Relaxed structures: F-43m InP(100) on C2/c Ba2ZnO3(001)

4 cells of InP(100) on 2 of Ba2ZnO3(001), with [010] along [100]; the film is strained by −1.4% and −3.8% in the plane and +3.0% along its normal. The learned potential PET-MAD placed the film on the substrate, for up to three pairs of terminations. DFT then relaxed up to 6 Å on each side of the interface, with the rest of the substrate held and the rest of the film rigid, and the same atoms of each slab alone.

The interface (24 Ba, 32 In, 36 O, 32 P and 12 Zn atoms), relaxed in r2SCAN+rVV10:
136
Lattice="5.8028 0 0 0 11.3282 0 0 0 56" pbc="T T F"
O 0.705 4.355 7.091
O 3.606 10.02 7.091
Ba 3.178 4.28 7.406
Ba 0.277 9.944 7.406
O 2.915 1.947 8.255
O 0.014 7.611 8.255
Zn 3.253 0.021 8.424
Zn 0.351 5.685 8.424
Ba 0.329 2.322 8.466
Ba 3.23 7.986 8.466
O 2.006 5.615 9.549
O 4.907 11.279 9.549
O 4.865 4.572 9.583
O 1.963 10.236 9.583
Zn 3.605 5.649 10.668
Zn 0.703 11.313 10.668
Ba 3.586 2.306 10.853
Ba 0.684 7.97 10.853
O 0.956 1.919 11.066
O 3.857 7.583 11.066
Ba 0.692 4.479 11.775
Ba 3.593 10.143 11.775
O 3.439 4.546 12.31
O 0.537 10.21 12.31
O 3.748 1.118 13.172
O 0.846 6.782 13.172
Ba 0.7 1.177 13.684
Ba 3.602 6.841 13.684
O 0.402 3.725 14.407
O 3.303 9.389 14.407
Ba 3.605 3.339 14.655
Ba 0.704 9.003 14.655
Zn 0.693 5.641 14.788
Zn 3.594 11.305 14.788
O 2.332 1.077 15.874
O 2.332 5.631 15.874
O 5.234 6.741 15.874
O 5.234 11.295 15.874
Zn 3.972 5.641 16.961
Zn 1.07 11.305 16.961
Ba 1.06 3.339 17.094
Ba 3.961 9.003 17.094
O 4.263 3.725 17.342
O 1.361 9.389 17.342
Ba 3.964 1.177 18.065
Ba 1.063 6.841 18.065
O 0.917 1.118 18.577
O 3.818 6.782 18.577
O 1.226 4.546 19.439
O 4.127 10.21 19.439
Ba 1.075 10.173 19.905
Ba 3.818 4.447 19.983
O 0.802 7.636 20.615
O 3.897 1.819 20.809
Ba 0.812 2.368 20.851
Ba 4.004 8.001 20.878
Zn 0.94 5.712 21.03
Zn 4.011 11.221 21.201
O 5.394 4.698 22.041
O 2.559 10.178 22.03
O 2.454 5.825 22.266
O 5.496 10.873 22.576
Ba 1.433 8.09 23.128
Zn 1.46 0.13 23.183
O 1.434 2.109 23.249
Zn 4.156 5.739 23.242
O 4.711 7.582 23.397
Ba 4.055 1.99 23.643
Ba 1.079 4.343 24.171
O 3.874 4.444 24.682
O 2.685 11.246 24.67
Ba 4.601 9.625 24.803
In 3.433 5.146 26.607
In 2.521 0.231 26.72
P 4.561 1.529 27.25
P 4.68 7.151 27.247
P 1.21 9.561 27.277
P 1.413 3.892 27.357
In 2.958 8.339 28.776
In 0.161 5.566 28.851
In 5.745 11.187 28.855
In 3.007 2.699 28.976
P 1.475 1.248 30.379
P 4.458 4.181 30.397
P 1.547 6.981 30.391
P 4.348 9.758 30.381
In 0.053 2.708 31.897
In 2.955 5.54 31.897
In 0.053 8.372 31.897
In 2.955 11.204 31.897
P 4.405 1.292 33.413
P 1.504 4.124 33.413
P 4.405 6.956 33.413
P 1.504 9.788 33.413
In 2.955 2.708 34.929
In 0.053 5.54 34.929
In 2.955 8.372 34.929
In 0.053 11.204 34.929
P 1.504 1.292 36.445
P 4.405 4.124 36.445
P 1.504 6.956 36.445
P 4.405 9.788 36.445
In 0.053 2.708 37.961
In 2.955 5.54 37.961
In 0.053 8.372 37.961
In 2.955 11.204 37.961
P 4.405 1.292 39.477
P 1.504 4.124 39.477
P 4.405 6.956 39.477
P 1.504 9.788 39.477
In 2.955 2.708 40.993
In 0.053 5.54 40.993
In 2.955 8.372 40.993
In 0.053 11.204 40.993
P 1.504 1.292 42.509
P 4.405 4.124 42.509
P 1.504 6.956 42.509
P 4.405 9.788 42.509
In 0.053 2.708 44.025
In 2.955 5.54 44.025
In 0.053 8.372 44.025
In 2.955 11.204 44.025
P 4.406 1.304 45.531
P 1.501 4.112 45.531
P 4.406 6.969 45.531
P 1.501 9.777 45.531
In 0.055 5.54 47.049
In 0.055 11.204 47.049
In 2.955 2.71 47.076
In 2.955 8.374 47.076
P 1.747 1.035 48.656
P 4.169 4.38 48.655
P 1.747 6.699 48.656
P 4.169 10.044 48.655
In 0.048 2.699 48.914
In 0.048 8.364 48.914

The strained slab of F-43m InP(100) alone (32 In and 32 P atoms), relaxed in r2SCAN+rVV10:
64
Lattice="5.8028 0 0 0 11.3282 0 0 0 35.84" pbc="T T F"
In 2.934 5.544 6.929
In 2.934 11.208 6.929
P 4.617 1.545 7.22
P 1.25 3.879 7.219
P 4.617 7.21 7.22
P 1.251 9.543 7.219
In 2.932 2.712 8.833
In 0.031 5.543 8.808
In 2.932 8.376 8.833
In 0.032 11.207 8.808
P 1.484 1.285 10.347
P 4.384 4.136 10.347
P 1.483 6.948 10.347
P 4.384 9.8 10.347
In 0.032 2.709 11.858
In 2.933 5.541 11.858
In 0.032 8.373 11.858
In 2.933 11.206 11.858
P 4.384 1.293 13.374
P 1.482 4.125 13.374
P 4.384 6.957 13.374
P 1.482 9.79 13.374
In 2.933 2.709 14.89
In 0.032 5.541 14.89
In 2.933 8.373 14.89
In 0.032 11.206 14.89
P 1.482 1.293 16.406
P 4.384 4.125 16.406
P 1.482 6.957 16.406
P 4.384 9.79 16.406
In 0.032 2.709 17.922
In 2.933 5.541 17.922
In 0.032 8.373 17.922
In 2.933 11.206 17.922
P 4.384 1.293 19.438
P 1.482 4.125 19.438
P 4.384 6.957 19.438
P 1.482 9.79 19.438
In 2.933 2.709 20.954
In 0.032 5.541 20.954
In 2.933 8.373 20.954
In 0.032 11.206 20.954
P 1.482 1.293 22.47
P 4.384 4.125 22.47
P 1.482 6.957 22.47
P 4.384 9.79 22.47
In 0.032 2.709 23.986
In 2.933 5.541 23.986
In 0.032 8.373 23.986
In 2.933 11.206 23.986
P 4.385 1.306 25.492
P 1.48 4.114 25.492
P 4.385 6.97 25.492
P 1.48 9.778 25.492
In 2.933 2.712 27.037
In 0.033 5.542 27.01
In 2.933 8.376 27.037
In 0.033 11.206 27.01
P 1.725 1.037 28.617
P 4.148 4.382 28.616
P 1.725 6.701 28.617
P 4.148 10.046 28.616
In 0.026 2.701 28.875
In 0.026 8.365 28.875

The interface (24 Ba, 32 In, 36 O, 32 P and 12 Zn atoms), relaxed in r2SCAN+rVV10:
136
Lattice="5.8028 0 0 0 11.3282 0 0 0 57.6" pbc="T T F"
O 0.705 4.355 7.172
O 3.606 10.02 7.172
Ba 3.178 4.28 7.487
Ba 0.277 9.944 7.487
O 2.915 1.947 8.335
O 0.014 7.611 8.335
Zn 3.253 0.021 8.505
Ba 0.329 2.322 8.546
Zn 0.351 5.685 8.505
Ba 3.23 7.986 8.546
O 2.006 5.615 9.63
O 4.907 11.279 9.63
O 4.865 4.572 9.664
O 1.963 10.236 9.664
Zn 3.605 5.649 10.749
Zn 0.703 11.313 10.749
Ba 3.586 2.306 10.934
Ba 0.684 7.97 10.934
O 0.956 1.919 11.147
O 3.857 7.583 11.147
Ba 0.692 4.479 11.856
Ba 3.593 10.143 11.856
O 3.439 4.546 12.391
O 0.537 10.21 12.391
O 3.748 1.118 13.253
O 0.846 6.782 13.253
Ba 0.7 1.177 13.765
Ba 3.602 6.841 13.765
O 0.402 3.725 14.488
O 3.303 9.389 14.488
Ba 3.605 3.339 14.736
Ba 0.704 9.003 14.736
Zn 0.693 5.641 14.869
Zn 3.594 11.305 14.869
O 2.332 1.077 15.955
O 2.332 5.631 15.955
O 5.234 6.741 15.955
O 5.234 11.295 15.955
Zn 3.972 5.641 17.042
Zn 1.07 11.305 17.042
Ba 1.06 3.339 17.175
Ba 3.961 9.003 17.175
O 4.263 3.725 17.423
O 1.361 9.389 17.423
Ba 3.964 1.177 18.145
Ba 1.063 6.841 18.145
O 0.917 1.118 18.658
O 3.818 6.782 18.658
O 1.226 4.546 19.52
O 4.127 10.21 19.52
Ba 4.014 4.508 20.022
Ba 0.978 10.151 20.091
O 3.745 1.905 20.667
O 0.867 7.588 20.794
Ba 1.119 2.297 20.907
Ba 3.838 8.043 20.959
Zn 1.111 5.675 21.167
Zn 3.876 11.311 21.196
O 5.621 4.636 22.26
O 2.713 5.496 22.312
O 2.549 10.275 22.27
O 5.442 11.307 22.39
Ba 4.368 2.386 23.214
Zn 4.404 5.886 23.228
O 1.879 1.922 23.32
O 4.53 7.795 23.395
Zn 1.282 0.099 23.509
Ba 1.252 8.012 23.512
Ba 1.587 4.143 24.31
Ba 4.072 10.088 24.515
O 4.492 4.983 25.016
O 1.358 10.168 25.08
P 5.224 1.453 25.922
P 5.491 5.928 25.944
In 0.747 10.986 27.037
In 3.454 2.457 27.445
In 1.131 4.329 27.618
In 4.235 7.156 27.755
P 5.309 9.226 28.681
P 2.314 0.594 28.823
P 2.231 6.281 28.922
P 5.135 3.424 29.11
In 0.884 1.966 30.43
In 0.834 7.797 30.41
In 3.784 10.523 30.351
In 3.732 4.921 30.497
P 5.204 0.642 31.941
P 2.303 3.474 31.941
P 5.204 6.306 31.941
P 2.303 9.138 31.941
In 3.753 2.058 33.457
In 0.852 4.89 33.457
In 3.753 7.722 33.457
In 0.852 10.554 33.457
P 2.303 0.642 34.973
P 5.204 3.474 34.973
P 2.303 6.306 34.973
P 5.204 9.138 34.973
In 0.852 2.058 36.489
In 3.753 4.89 36.489
In 0.852 7.722 36.489
In 3.753 10.554 36.489
P 5.204 0.642 38.005
P 2.303 3.474 38.005
P 5.204 6.306 38.005
P 2.303 9.138 38.005
In 3.753 2.058 39.521
In 0.852 4.89 39.521
In 3.753 7.722 39.521
In 0.852 10.554 39.521
P 2.303 0.642 41.036
P 5.204 3.474 41.036
P 2.303 6.306 41.036
P 5.204 9.138 41.036
In 0.852 2.058 42.552
In 3.753 4.89 42.552
In 0.852 7.722 42.552
In 3.753 10.554 42.552
P 5.204 0.642 44.068
P 2.303 3.474 44.068
P 5.204 6.306 44.068
P 2.303 9.138 44.068
In 3.772 2.049 45.585
In 0.839 4.903 45.589
In 3.772 7.713 45.585
In 0.839 10.567 45.589
P 2.305 0.647 47.112
P 5.208 3.471 47.133
P 2.305 6.311 47.112
P 5.208 9.135 47.133
In 1.173 2.371 48.594
In 3.448 4.582 48.582
In 1.173 8.035 48.594
In 3.448 10.246 48.582
P 2.283 3.518 50.43
P 2.283 9.182 50.43

The strained slab of F-43m InP(100) alone (32 In and 32 P atoms), relaxed in r2SCAN+rVV10:
64
Lattice="5.8028 0 0 0 11.3282 0 0 0 38.4" pbc="T T F"
P 5.158 0.596 6.77
P 5.152 6.255 6.77
In 4.05 1.728 8.608
In 0.514 5.177 8.606
In 4.049 7.391 8.609
In 0.515 10.842 8.607
P 2.28 0.62 10.076
P 5.185 3.45 10.103
P 2.278 6.284 10.076
P 5.184 9.113 10.102
In 0.839 2.035 11.622
In 3.714 4.857 11.619
In 0.839 7.7 11.623
In 3.715 10.521 11.619
P 5.18 0.612 13.134
P 2.279 3.444 13.134
P 5.18 6.276 13.134
P 2.279 9.108 13.134
In 3.73 2.028 14.65
In 0.828 4.86 14.65
In 3.73 7.692 14.65
In 0.828 10.524 14.65
P 2.279 0.612 16.166
P 5.18 3.444 16.166
P 2.279 6.276 16.166
P 5.18 9.108 16.166
In 0.828 2.028 17.682
In 3.73 4.86 17.682
In 0.828 7.692 17.682
In 3.73 10.524 17.682
P 5.18 0.612 19.198
P 2.279 3.444 19.198
P 5.18 6.276 19.198
P 2.279 9.108 19.198
In 3.73 2.028 20.714
In 0.828 4.86 20.714
In 3.73 7.692 20.714
In 0.828 10.524 20.714
P 2.279 0.612 22.23
P 5.18 3.444 22.23
P 2.279 6.276 22.23
P 5.18 9.108 22.23
In 0.828 2.028 23.746
In 3.73 4.86 23.746
In 0.828 7.692 23.746
In 3.73 10.524 23.746
P 5.18 0.612 25.262
P 2.279 3.444 25.262
P 5.18 6.276 25.262
P 2.279 9.108 25.262
In 3.748 2.019 26.778
In 0.815 4.873 26.782
In 3.748 7.684 26.778
In 0.815 10.537 26.782
P 2.281 0.618 28.306
P 5.184 3.441 28.326
P 2.281 6.282 28.306
P 5.184 9.105 28.326
In 1.149 2.342 29.788
In 3.424 4.553 29.776
In 1.149 8.006 29.788
In 3.424 10.217 29.776
P 2.259 3.488 31.624
P 2.259 9.152 31.624
